Relaxed structures: Pnma NiGe(001) on Cmcm TlI(010)

4 cells of NiGe(001) on 3 of TlI(010), with [100] along [001]; the film is strained by +0.5% and −1.9% in the plane and +1.0% along its normal. The learned potential PET-MAD placed the film on the substrate, for up to three pairs of terminations. DFT then relaxed up to 6 Å on each side of the interface, with the rest of the substrate held and the rest of the film rigid, and the same atoms of each slab alone.

The interface (32 Ge, 18 I, 32 Ni and 18 Tl atoms), relaxed in r2SCAN+rVV10:
100
Lattice="0 5.2152 0 -13.7779 0 0 0 0 43.2" pbc="T T F"
Tl -11.484 3.899 6.943
Tl -6.891 3.899 6.943
Tl -2.299 3.899 6.943
I -9.191 1.3 7.302
I -4.598 1.3 7.302
I -0.006 1.3 7.302
I -11.475 3.916 10.254
I -6.882 3.916 10.254
I -2.289 3.916 10.254
Tl -9.184 1.306 10.616
Tl -4.592 1.306 10.616
Tl 0.001 1.306 10.616
Tl -9.185 3.911 13.355
Tl -4.593 3.911 13.355
Tl 0 3.911 13.355
I -11.482 1.304 13.753
I -6.889 1.304 13.753
I -2.296 1.304 13.753
I -9.185 3.911 16.676
I -4.593 3.911 16.676
I 0 3.911 16.676
Tl -11.482 1.304 17.075
Tl -6.889 1.304 17.075
Tl -2.296 1.304 17.075
Tl -11.468 3.92 19.614
Tl -6.904 3.906 19.716
Tl -2.252 3.907 19.721
I -13.732 1.284 20.199
I -9.197 1.285 20.2
I -4.578 1.292 20.269
I -11.442 3.861 22.901
I -7.157 3.924 23.038
I -1.954 3.921 23.036
Tl -13.608 1.383 23.747
Tl -9.277 1.386 23.747
Tl -4.555 1.769 23.754
Ge -11.43 4.622 25.737
Ge -4.538 4.575 25.796
Ge -7.917 4.07 25.933
Ge -1.163 4.068 25.935
Ni -13.351 0.558 26.44
Ni -9.508 0.559 26.439
Ni -6.439 0.55 26.594
Ni -2.64 0.55 26.596
Ni -12.93 3.248 26.905
Ni -9.928 3.248 26.902
Ni -6.008 3.228 27.035
Ni -3.07 3.228 27.041
Ge -11.429 1.567 27.578
Ge -8.006 1.889 27.575
Ge -1.073 1.887 27.578
Ge -4.54 1.524 27.663
Ge -13.14 4.82 28.657
Ge -9.716 4.82 28.656
Ge -6.255 4.808 28.749
Ge -2.823 4.81 28.751
Ni -11.428 3.26 29.301
Ni -8.007 3.296 29.386
Ni -4.539 3.252 29.35
Ni -1.072 3.297 29.386
Ni -11.428 0.661 29.93
Ni -8.005 0.674 29.938
Ni -1.072 0.675 29.94
Ni -4.54 0.676 29.985
Ge -13.125 2.241 30.613
Ge -9.73 2.24 30.613
Ge -6.271 2.243 30.62
Ge -2.808 2.243 30.62
Ge -11.429 4.258 31.614
Ge -7.984 4.258 31.614
Ge -4.54 4.258 31.614
Ge -1.096 4.258 31.614
Ni -13.149 0.608 32.269
Ni -9.705 0.608 32.269
Ni -6.26 0.608 32.269
Ni -2.816 0.608 32.269
Ni -13.151 3.237 32.891
Ni -9.706 3.237 32.891
Ni -6.262 3.237 32.891
Ni -2.817 3.237 32.891
Ge -11.427 1.678 33.49
Ge -7.982 1.678 33.49
Ge -4.538 1.678 33.49
Ge -1.093 1.678 33.49
Ge -13.149 4.845 34.594
Ge -9.704 4.845 34.594
Ge -6.26 4.845 34.594
Ge -2.815 4.845 34.594
Ni -11.427 3.305 35.147
Ni -7.982 3.305 35.147
Ni -4.538 3.305 35.147
Ni -1.093 3.305 35.147
Ni -11.427 0.756 35.701
Ni -7.982 0.756 35.701
Ni -4.538 0.756 35.701
Ni -1.093 0.756 35.701
Ge -13.147 2.226 36.273
Ge -9.702 2.226 36.273
Ge -6.258 2.226 36.273
Ge -2.813 2.226 36.273

The strained slab of Pnma NiGe(001) alone (32 Ge and 32 Ni atoms), relaxed in r2SCAN+rVV10:
64
Lattice="0 5.2152 0 -13.7779 0 0 0 0 24" pbc="T T F"
Ge -7.984 4.683 6.707
Ge -1.095 4.683 6.707
Ge -11.428 4.036 6.844
Ge -4.539 4.036 6.844
Ni -12.918 0.523 7.518
Ni -9.938 0.523 7.518
Ni -6.029 0.523 7.518
Ni -3.049 0.523 7.518
Ni -13.433 3.253 7.927
Ni -9.424 3.253 7.929
Ni -6.544 3.253 7.927
Ni -2.535 3.253 7.929
Ge -11.428 1.945 8.499
Ge -4.539 1.945 8.499
Ge -7.983 1.528 8.566
Ge -1.094 1.528 8.566
Ge -13.157 4.799 9.666
Ge -9.696 4.801 9.667
Ge -6.268 4.799 9.666
Ge -2.807 4.801 9.667
Ni -7.983 3.251 10.288
Ni -1.094 3.251 10.288
Ni -11.425 3.293 10.355
Ni -4.536 3.293 10.355
Ni -11.427 0.671 10.891
Ni -7.981 0.666 10.911
Ni -4.538 0.671 10.891
Ni -1.092 0.666 10.911
Ge -13.157 2.235 11.571
Ge -9.695 2.234 11.571
Ge -6.268 2.235 11.571
Ge -2.806 2.234 11.571
Ge -11.426 4.259 12.572
Ge -7.982 4.259 12.572
Ge -4.537 4.259 12.572
Ge -1.093 4.259 12.572
Ni -13.147 0.608 13.227
Ni -9.702 0.608 13.227
Ni -6.258 0.608 13.227
Ni -2.813 0.608 13.227
Ni -13.148 3.237 13.85
Ni -9.704 3.237 13.85
Ni -6.259 3.237 13.85
Ni -2.815 3.237 13.85
Ge -11.424 1.679 14.448
Ge -7.98 1.679 14.448
Ge -4.535 1.679 14.448
Ge -1.091 1.679 14.448
Ge -13.146 4.845 15.553
Ge -9.701 4.845 15.553
Ge -6.257 4.845 15.553
Ge -2.812 4.845 15.553
Ni -11.424 3.305 16.105
Ni -7.98 3.305 16.105
Ni -4.535 3.305 16.105
Ni -1.091 3.305 16.105
Ni -11.424 0.756 16.659
Ni -7.98 0.756 16.659
Ni -4.535 0.756 16.659
Ni -1.091 0.756 16.659
Ge -13.144 2.226 17.231
Ge -9.7 2.226 17.231
Ge -6.255 2.226 17.231
Ge -2.811 2.226 17.231
